Relaxed structures from a DFT study of the aqueous cleavage of the Hf-O bond of Hf(OH)3-OTi(OH)3 (a cluster model of doped or mixed HfO2) by HF; 3 further explicit waters

They can include metastable forms and fragments. Learned potentials proposed many of the starting structures.

The reactants' complex (1 F, 13 H, 1 Hf, 10 O and 1 Ti atoms, singlet), relaxed in B3LYP-D4 in a continuum of water:
26
pbc="F F F"
O 3.289 -1.248 1.112
Ti 2.082 0.057 0.622
O 1.984 0.233 -1.265
O 2.554 1.627 1.383
O 0.425 -0.329 1.031
Hf -1.56 -0.026 0.512
O -1.328 -1.906 -0.669
O -2.432 -0.978 2.036
O -3.271 0.436 -0.425
F 0.564 3.061 2.136
O -1.389 1.921 1.407
O 0.812 -2.083 -2.166
O -0.612 0.919 -1.38
H 3.043 -2.179 1.234
H 2.682 0.677 -1.771
H 1.815 2.235 1.699
H -0.505 -2.008 -1.251
H -1.985 -1.46 2.745
H -3.504 0.878 -1.251
H -2.089 -2.196 -1.196
H -0.489 2.448 1.746
H -2.11 2.56 1.309
H 1.372 -2.842 -1.941
H 1.34 -1.285 -1.919
H 0.358 0.742 -1.509
H -1.047 0.745 -2.228

The products' complex (1 F, 13 H, 1 Hf, 10 O and 1 Ti atoms, singlet), relaxed in B3LYP-D4 in a continuum of water:
26
pbc="F F F"
O -1.703 -1.17 -0.561
Ti -2.267 -0.278 0.772
O -2.129 1.547 0.28
O -0.989 -0.567 2.134
O -3.978 -0.738 1.295
Hf 2.011 0.87 -0.656
O 0.435 2.145 0.364
O 1.321 -0.66 0.822
O 2.269 2.113 -2.168
F 3.192 1.769 0.669
O 3.276 -0.556 -1.272
O 0.392 -2.914 -0.287
O 0.227 0.111 -1.772
H 0.524 -0.497 1.403
H -2.638 2.202 0.784
H -1.108 -0.141 2.997
H 0.607 2.475 1.259
H 1.142 -1.564 0.439
H 1.949 2.441 -3.016
H -0.553 1.949 0.312
H -4.524 -1.406 0.853
H 3.497 -1.372 -0.802
H 0.198 -3.622 0.345
H -0.46 -2.419 -0.395
H -0.536 -0.388 -1.331
H -0.153 0.67 -2.467

An intermediate (1 F, 13 H, 1 Hf, 10 O and 1 Ti atoms, singlet), relaxed in B3LYP-D4 in a continuum of water:
26
pbc="F F F"
O -0.311 3.185 0.123
Ti -1.249 1.643 0.296
O -2.856 1.999 1.125
O -1.498 0.841 -1.407
O -0.302 0.427 1.115
Hf 1.139 -1.061 0.853
O 0.69 -0.696 -1.356
O 2.184 -2.627 0.16
O -2.661 -1.591 -0.874
F 1.246 -1.578 2.773
O 2.645 0.309 0.851
O 2.366 2.93 0.297
O -0.72 -2.391 0.73
H 0.686 3.151 0.169
H -3.293 1.374 1.724
H -1.77 1.363 -2.179
H 0.676 -1.467 -1.944
H 2.204 -3.17 -0.637
H -3.509 -1.45 -0.425
H -0.123 -0.154 -1.555
H -0.559 -3.327 0.532
H 3.563 0.043 0.698
H 2.8 3.08 -0.557
H 2.492 1.958 0.485
H -1.486 -2.102 0.145
H -2.354 -0.691 -1.142

An intermediate (1 F, 13 H, 1 Hf, 10 O and 1 Ti atoms, singlet), relaxed in B3LYP-D4 in a continuum of water:
26
pbc="F F F"
O 1.048 1.662 -0.985
Ti -0.53 1.282 -1.453
O -1.738 2.212 -0.353
O -0.838 1.64 -3.23
O -0.694 -0.628 -1.109
Hf 0.447 -2.043 0.168
O 0.245 -0.44 1.712
O -1.223 -2.846 0.915
O -2.135 0.709 1.897
F 1.794 -2.973 1.305
O 2.176 -0.674 -0.412
O 1.66 1.835 1.667
O 0.697 -3.246 -1.407
H 1.881 0.244 -0.686
H -2.608 2.434 -0.723
H -0.173 1.979 -3.849
H -0.671 -0.053 1.838
H -1.765 -2.516 1.644
H -2.047 1.321 1.122
H 0.861 0.343 1.746
H 0.432 -3.152 -2.331
H 2.752 -1.009 -1.118
H 1.506 1.922 0.694
H 2.621 1.751 1.766
H -1.488 -1.039 -1.49
H -2.21 1.286 2.673
